Relaxed point defects in TeSr2BiLi (P63/mmc)

Each is one defect in a periodic cell, named by the atoms that it adds and removes. Nearby atoms may have rearranged, and its site needn't be the most stable one. Unless it was free, the lattice is the bulk crystal's, which may come from another functional.

One Te vacancy (Bi14Li14Sr28Te13), relaxed in r2SCAN+rVV10:
69
Lattice="9.6115 8.3238 0 2.4029 -12.4858 0 0 0 -16.1727" pbc="T T T"
Sr 2.403 -9.754 -14.321
Sr 4.806 -5.549 -14.309
Sr 9.649 -5.528 -14.321
Sr 2.366 -1.366 -14.321
Sr 7.203 -1.387 -14.306
Sr 4.809 2.779 -14.306
Sr 9.614 2.769 -14.306
Li 0 0 -12.161
Li 4.809 -8.322 -12.145
Bi 2.404 -6.946 -12.145
Bi 7.216 -6.931 -12.145
Li 2.403 -4.165 -12.145
Li 7.206 -4.16 -12.145
Bi 4.797 -2.771 -12.145
Bi 9.61 -2.775 -12.138
Li 4.803 0 -12.143
Li 9.613 -0.002 -12.143
Bi 2.403 1.389 -12.138
Bi 7.209 1.387 -12.134
Li 7.21 4.164 -12.143
Bi 9.613 5.548 -12.138
Sr 2.402 -9.713 -9.962
Sr 4.806 -5.549 -9.964
Sr 9.614 -5.549 -9.962
Sr 2.401 -1.386 -9.962
Sr 7.205 -1.386 -9.959
Sr 4.809 2.778 -9.959
Sr 9.613 2.771 -9.959
Te 4.805 -8.323 -8.088
Te 2.404 -4.161 -8.088
Te 7.209 -4.163 -8.088
Te 0 0 -8.086
Te 4.806 0.001 -8.085
Te 9.61 -0.001 -8.085
Te 7.21 4.161 -8.085
Sr 2.402 -6.932 -6.214
Sr 7.206 -6.94 -6.214
Sr 4.81 -2.776 -6.214
Sr 9.613 -2.776 -6.211
Sr 2.401 1.387 -6.211
Sr 7.209 1.387 -6.209
Sr 9.612 5.551 -6.211
Bi 2.402 -9.71 -4.035
Li 4.805 -8.326 -4.03
Bi 9.611 -5.551 -4.035
Bi 4.806 -5.549 -4.039
Li 2.402 -4.16 -4.03
Li 7.211 -4.162 -4.03
Bi 2.404 -1.387 -4.035
Bi 7.217 -1.391 -4.027
Li 0 0 -4.012
Li 4.809 -0.002 -4.028
Li 9.612 0.003 -4.028
Bi 4.798 2.769 -4.027
Bi 9.61 2.784 -4.027
Li 7.206 4.16 -4.028
Sr 2.401 -6.931 -1.867
Sr 7.205 -6.941 -1.867
Sr 4.812 -2.775 -1.867
Sr 9.649 -2.796 -1.852
Sr 2.366 1.366 -1.852
Sr 7.209 1.387 -1.864
Sr 9.612 5.592 -1.852
Te 4.799 -8.332 0
Te 2.399 -4.152 0
Te 7.219 -4.164 0
Te 4.795 0.002 0
Te 9.615 -0.01 0
Te 7.215 4.17 0
